Relaxed structures: HfSe3 on WSi2N4

In the stack, the two sheets are strained by up to about 3% to share a cell.

The stack (Hf8N44Se24Si22W11), relaxed in r2SCAN+rVV10:
109
Lattice="7.5531 0 0 0.2774 10.6348 0 0 0 30.5208" pbc="T T F"
N 3.248 0.644 7.009
N 0.527 1.61 7.008
N 5.358 2.577 7.008
N 2.637 3.544 7.008
N 7.469 4.511 7.008
N 4.747 5.478 7.009
N 2.025 6.446 7.008
N 6.857 7.412 7.009
N 4.136 8.379 7.009
N 1.414 9.345 7.009
N 6.247 10.312 7.008
Si 1.616 0.321 7.497
Si 6.448 1.289 7.496
Si 3.726 2.255 7.497
Si 1.005 3.222 7.496
Si 5.837 4.19 7.496
Si 3.114 5.156 7.497
Si 0.394 6.123 7.497
Si 5.224 7.09 7.497
Si 2.504 8.057 7.497
Si 7.335 9.023 7.497
Si 4.614 9.99 7.497
N 1.594 0.322 9.232
N 6.425 1.289 9.231
N 3.703 2.257 9.232
N 0.982 3.223 9.232
N 5.813 4.19 9.231
N 3.091 5.157 9.231
N 0.37 6.124 9.232
N 5.201 7.091 9.232
N 2.481 8.057 9.232
N 7.313 9.024 9.232
N 4.591 9.991 9.232
W 7.526 0 10.485
W 4.804 0.967 10.485
W 2.082 1.934 10.485
W 6.915 2.901 10.484
W 4.193 3.868 10.484
W 1.471 4.835 10.485
W 6.302 5.802 10.485
W 3.582 6.768 10.485
W 0.86 7.734 10.485
W 5.692 8.703 10.485
W 2.972 9.668 10.485
N 1.594 0.322 11.739
N 6.425 1.289 11.735
N 3.702 2.256 11.739
N 0.981 3.224 11.74
N 5.814 4.191 11.737
N 3.092 5.156 11.737
N 0.37 6.124 11.739
N 5.202 7.093 11.739
N 2.481 8.057 11.738
N 7.313 9.023 11.738
N 4.591 9.992 11.74
Si 1.616 0.321 13.474
Si 6.448 1.289 13.468
Si 3.726 2.256 13.473
Si 1.004 3.222 13.476
Si 5.837 4.191 13.471
Si 3.114 5.156 13.471
Si 0.394 6.123 13.474
Si 5.225 7.092 13.474
Si 2.504 8.057 13.472
Si 7.336 9.023 13.472
Si 4.615 9.992 13.476
N 3.247 0.646 13.967
N 0.525 1.609 13.958
N 5.36 2.578 13.951
N 2.638 3.545 13.963
N 7.467 4.512 13.962
N 4.746 5.48 13.953
N 2.027 6.445 13.957
N 6.859 7.412 13.963
N 4.135 8.381 13.961
N 1.415 9.343 13.955
N 6.249 10.313 13.956
Se 1.3 2.143 17.375
Se 5.07 2.136 17.378
Se 1.4 5.109 17.362
Se 5.179 5.099 17.38
Se 1.435 7.459 17.367
Se 5.211 7.451 17.361
Se 1.532 10.428 17.363
Se 5.301 10.418 17.374
Hf 3.163 0.963 18.968
Hf 6.94 0.962 18.965
Hf 3.303 6.281 18.963
Hf 7.08 6.281 18.964
Se 3.231 3.622 19.964
Se 7.008 3.621 19.964
Se 3.37 8.939 19.964
Se 7.146 8.939 19.963
Se 1.274 0.962 20.921
Se 5.052 0.962 20.922
Se 1.414 6.28 20.919
Se 5.191 6.281 20.92
Hf 1.344 3.622 21.92
Hf 5.12 3.622 21.92
Hf 1.482 8.939 21.92
Hf 5.259 8.939 21.92
Se 3.212 2.447 23.517
Se 6.989 2.447 23.518
Se 3.252 4.797 23.517
Se 7.028 4.797 23.517
Se 3.351 7.765 23.518
Se 7.127 7.765 23.517
Se 3.39 10.114 23.517
Se 7.167 10.114 23.517
